Relaxed structures: P-3m1 SrMg2Bi2(0001) on P-3m1 SnS2(0001)

4 cells of SrMg2Bi2(0001) on 7 of SnS2(0001), with [2-1-10] along [5-4-10]; the film is strained by +1.1% and +1.1% in the plane and −0.6% along its normal. The learned potential PET-MAD placed the film on the substrate, for up to three pairs of terminations. DFT then relaxed up to 6 Å on each side of the interface, with the rest of the substrate held and the rest of the film rigid, and the same atoms of each slab alone.

The interface (24 Bi, 24 Mg, 56 S, 28 Sn and 12 Sr atoms), relaxed in r2SCAN+rVV10:
144
Lattice="-1.832 9.5192 0 -7.3279 -6.3461 0 0 0 57.6" pbc="T T F"
S -7.326 -2.113 6.56
S -3.662 -2.113 6.56
S -5.494 1.06 6.56
S -1.83 1.06 6.56
S -7.326 4.234 6.56
S -3.662 4.234 6.56
S -1.83 7.407 6.56
Sn -7.326 -6.343 8.024
Sn -5.494 -3.17 8.024
Sn -7.326 0.003 8.024
Sn -3.662 0.003 8.024
Sn -5.494 3.176 8.024
Sn -1.83 3.176 8.024
Sn -3.662 6.349 8.024
S -7.328 -4.228 9.487
S -5.496 -1.055 9.487
S -1.832 -1.055 9.487
S -7.328 2.118 9.487
S -3.664 2.118 9.487
S -5.496 5.292 9.487
S -1.832 5.292 9.487
S -7.328 -2.115 12.485
S -3.664 -2.115 12.485
S -5.496 1.058 12.485
S -1.832 1.058 12.485
S -7.328 4.231 12.485
S -3.664 4.231 12.485
S -1.832 7.404 12.485
Sn -5.496 -3.173 13.948
Sn -7.328 0 13.948
Sn -3.664 0 13.948
Sn 0 0 13.948
Sn -5.496 3.173 13.948
Sn -1.832 3.173 13.948
Sn -3.664 6.346 13.948
S -7.328 -4.231 15.412
S -5.496 -1.058 15.412
S -1.832 -1.058 15.412
S -7.328 2.115 15.412
S -3.664 2.115 15.412
S -5.496 5.289 15.412
S -1.832 5.289 15.412
S -7.328 -2.115 18.413
S -3.664 -2.115 18.413
S -5.496 1.058 18.413
S -1.832 1.058 18.413
S -7.328 4.231 18.413
S -3.664 4.231 18.413
S -1.832 7.404 18.413
Sn -5.496 -3.173 19.876
Sn -7.328 0 19.876
Sn -3.664 0 19.876
Sn 0 0 19.876
Sn -5.496 3.173 19.876
Sn -1.832 3.173 19.876
Sn -3.664 6.346 19.876
S -7.328 -4.231 21.34
S -5.496 -1.058 21.34
S -1.832 -1.058 21.34
S -7.328 2.115 21.34
S -3.664 2.115 21.34
S -5.496 5.289 21.34
S -1.832 5.289 21.34
S -5.532 0.997 24.262
S -1.771 1.03 24.278
S -3.644 4.272 24.273
S -1.826 7.39 24.341
S -3.64 -2.211 24.372
S -7.261 -2.103 24.391
S -7.397 4.237 24.376
Sn -3.644 0.004 25.689
Sn -5.47 3.14 25.674
Sn -1.851 3.16 25.701
Sn -7.336 0.014 25.824
Sn -3.622 6.34 25.832
Sn -1.84 9.472 25.826
Sn -5.477 -3.189 25.885
S -3.667 2.12 27.169
S -7.428 -4.196 27.315
S -5.377 -1.004 27.328
S -1.798 -1.043 27.323
S -7.341 2.059 27.34
S -5.463 5.167 27.324
S -1.85 5.306 27.333
Mg -1.679 7.336 29.468
Mg -4.491 -0.626 29.747
Mg -0.738 2.556 29.779
Mg -5.357 4.23 29.755
Bi -7.242 -1.12 30.65
Bi -8.093 3.595 30.642
Bi -4.407 6.843 30.639
Bi -3.531 2.038 30.654
Sr -5.354 -3.24 32.591
Sr -1.686 -0.063 32.615
Sr -6.276 1.503 32.609
Sr -2.63 4.695 32.617
Bi -4.446 -0.602 34.642
Bi -0.781 2.571 34.642
Bi -5.361 4.158 34.642
Bi -1.697 7.331 34.642
Mg -7.193 -1.13 35.588
Mg -3.53 2.043 35.588
Mg -8.11 3.629 35.588
Mg -4.446 6.802 35.588
Mg -4.443 -0.601 37.586
Mg -0.779 2.572 37.586
Mg -5.359 4.158 37.586
Mg -1.695 7.331 37.586
Bi -7.192 -1.13 38.534
Bi -3.528 2.043 38.534
Bi -8.108 3.63 38.534
Bi -4.444 6.803 38.534
Sr -5.361 -3.246 40.534
Sr -1.697 -0.073 40.534
Sr -6.277 1.513 40.534
Sr -2.613 4.686 40.534
Bi -4.446 -0.602 42.531
Bi -0.781 2.571 42.531
Bi -5.361 4.158 42.531
Bi -1.697 7.331 42.531
Mg -7.193 -1.13 43.477
Mg -3.53 2.043 43.477
Mg -8.11 3.629 43.477
Mg -4.446 6.802 43.477
Mg -4.443 -0.601 45.475
Mg -0.779 2.572 45.475
Mg -5.359 4.158 45.475
Mg -1.695 7.331 45.475
Bi -7.192 -1.13 46.424
Bi -3.528 2.043 46.424
Bi -8.108 3.63 46.424
Bi -4.444 6.803 46.424
Sr -5.356 -3.245 48.439
Sr -1.692 -0.072 48.439
Sr -6.272 1.514 48.439
Sr -2.608 4.687 48.439
Bi -4.443 -0.602 50.544
Bi -0.779 2.571 50.544
Bi -5.359 4.157 50.544
Bi -1.695 7.33 50.544
Mg -7.194 -1.128 51.081
Mg -3.53 2.045 51.081
Mg -8.11 3.632 51.081
Mg -4.446 6.805 51.081

The strained slab of P-3m1 SrMg2Bi2(0001) alone (24 Bi, 24 Mg and 12 Sr atoms), relaxed in r2SCAN+rVV10:
60
Lattice="-1.832 9.5192 0 -7.3279 -6.3461 0 0 0 34.56" pbc="T T F"
Mg -4.439 -0.604 6.693
Mg -0.774 2.57 6.693
Mg -5.354 4.155 6.693
Mg -1.69 7.33 6.693
Bi -7.186 -1.133 7.259
Bi -3.522 2.04 7.259
Bi -8.102 3.627 7.26
Bi -4.438 6.799 7.259
Sr -5.351 -3.249 9.394
Sr -1.688 -0.076 9.394
Sr -6.268 1.511 9.394
Sr -2.603 4.684 9.393
Bi -4.435 -0.603 11.389
Bi -0.771 2.571 11.389
Bi -5.351 4.157 11.389
Bi -1.687 7.33 11.389
Mg -7.183 -1.131 12.335
Mg -3.519 2.042 12.335
Mg -8.099 3.628 12.335
Mg -4.435 6.802 12.335
Mg -4.432 -0.602 14.333
Mg -0.768 2.571 14.333
Mg -5.348 4.157 14.333
Mg -1.685 7.331 14.333
Bi -7.181 -1.131 15.281
Bi -3.517 2.042 15.281
Bi -8.097 3.629 15.281
Bi -4.433 6.802 15.281
Sr -5.35 -3.247 17.281
Sr -1.686 -0.074 17.281
Sr -6.266 1.513 17.281
Sr -2.602 4.686 17.281
Bi -4.435 -0.603 19.278
Bi -0.771 2.571 19.278
Bi -5.351 4.157 19.278
Bi -1.687 7.33 19.278
Mg -7.183 -1.131 20.224
Mg -3.519 2.042 20.224
Mg -8.099 3.628 20.224
Mg -4.435 6.802 20.224
Mg -4.432 -0.602 22.222
Mg -0.768 2.571 22.222
Mg -5.348 4.157 22.222
Mg -1.685 7.331 22.222
Bi -7.181 -1.131 23.171
Bi -3.517 2.042 23.171
Bi -8.097 3.629 23.171
Bi -4.433 6.802 23.171
Sr -5.345 -3.246 25.186
Sr -1.681 -0.073 25.186
Sr -6.261 1.513 25.186
Sr -2.597 4.686 25.186
Bi -4.433 -0.603 27.291
Bi -0.768 2.57 27.291
Bi -5.348 4.157 27.291
Bi -1.685 7.33 27.291
Mg -7.183 -1.129 27.828
Mg -3.519 2.044 27.828
Mg -8.099 3.631 27.828
Mg -4.435 6.804 27.828
